Relaxed crystal structures

Ca6ThO8 (Fm-3m), relaxed in HSE06:
{"group": "Fm-3m", "cell": {"a": 9.764}, "sites": [["Ca", "24d", 0, 0.25, 0.25], ["Th", "4a", 0, 0, 0], ["O", "8c", 0.25, 0.25, 0.25], ["O", "24e", 0.2331, 0, 0]]}
